Relaxed structures from a DFT study of gaseous GeH3Et; name: ethylgermane

They can include metastable forms and fragments. An ion may have rearranged or come apart. Learned potentials proposed many of the starting structures.

The cation of GeH3Et (2 C, 1 Ge and 8 H atoms, charge +1, doublet), relaxed in ωB97X-D3(BJ):
11
pbc="F F F"
Ge 1.121 -1.249 0.05
H 0.531 -1.716 1.37
H 0.531 -1.819 -1.228
H 2.577 -0.817 0.033
C -1.274 0.61 -0.025
C 0.183 0.825 -0.033
H -1.645 0.158 0.897
H -1.644 0.085 -0.907
H -1.716 1.626 -0.066
H 0.669 1.111 -0.968
H 0.668 1.185 0.877
